Relaxed structures from a DFT study of the gas-phase reaction Mo(MeCp)(CO)(NO) + Si(OH)2(OSiH3)2 → MoH(OSi(OH)(OSiH3)2)(MeCp)(CO)(NO); second reactant: a molecular model of a geminal silanol, surface modeled: silica

They can include metastable forms and fragments. Learned potentials proposed many of the starting structures.

A free molecule (7 C, 15 H, 1 Mo, 1 N, 6 O and 3 Si atoms, singlet), relaxed in ωB97X-D3(BJ):
33
pbc="F F F"
Mo 0.089 -0.937 -1.335
C 0.139 2.442 -0.542
H 0.518 3.433 -0.839
H 0.473 2.232 0.482
H -0.959 2.468 -0.541
C 0.65 1.404 -1.49
C 0.043 1.013 -2.713
H -0.875 1.428 -3.128
C 0.864 0.01 -3.316
H 0.695 -0.458 -4.284
C 1.965 -0.236 -2.452
H 2.774 -0.945 -2.628
C 1.825 0.616 -1.314
H 2.51 0.679 -0.47
C -1.765 -1.883 -1.491
O -2.751 -2.416 -1.646
H -0.23 -1.932 -2.662
N 0.936 -2.31 -0.614
O 1.645 -3.16 -0.244
O -0.857 -0.162 0.304
Si -1.039 -0.933 1.691
O -1.877 -2.323 1.454
H -1.842 -2.979 2.155
O -1.841 0.043 2.731
Si -2.388 1.579 2.579
H -1.254 2.539 2.514
H -3.221 1.744 1.36
H -3.21 1.891 3.776
O 0.382 -1.335 2.402
Si 1.814 -0.561 2.533
H 1.633 0.909 2.365
H 2.392 -0.829 3.872
H 2.764 -1.031 1.492

The reactants' complex (7 C, 15 H, 1 Mo, 1 N, 6 O and 3 Si atoms, singlet), relaxed in ωB97X-D3(BJ):
33
pbc="F F F"
Mo 0.962 -1.71 -0.555
C 2.042 1.318 0.753
H 2.763 0.845 1.436
H 1.092 1.443 1.29
H 2.423 2.318 0.491
C 1.859 0.5 -0.492
C 2.826 -0.379 -1.077
H 3.817 -0.587 -0.673
C 2.287 -0.893 -2.293
H 2.785 -1.584 -2.972
C 0.981 -0.36 -2.451
H 0.303 -0.549 -3.283
C 0.718 0.504 -1.338
H -0.195 1.076 -1.185
C -0.903 -2.285 -0.891
O -1.965 -2.63 -1.156
N 1.399 -3.441 -0.548
O 1.693 -4.567 -0.576
O -4.019 0.68 1.445
H -4.175 0.299 2.315
Si -2.523 0.487 0.819
O -2.659 0.518 -0.814
H -3.325 -0.056 -1.203
O -1.879 -0.873 1.394
Si -0.34 -1.489 1.615
H 0.234 -0.557 2.627
H -0.533 -2.81 2.262
H 1.399 -1.654 1.092
O -1.529 1.727 1.172
Si -1.421 3.319 0.783
H -2.77 3.927 0.677
H -0.708 3.471 -0.512
H -0.64 3.996 1.847
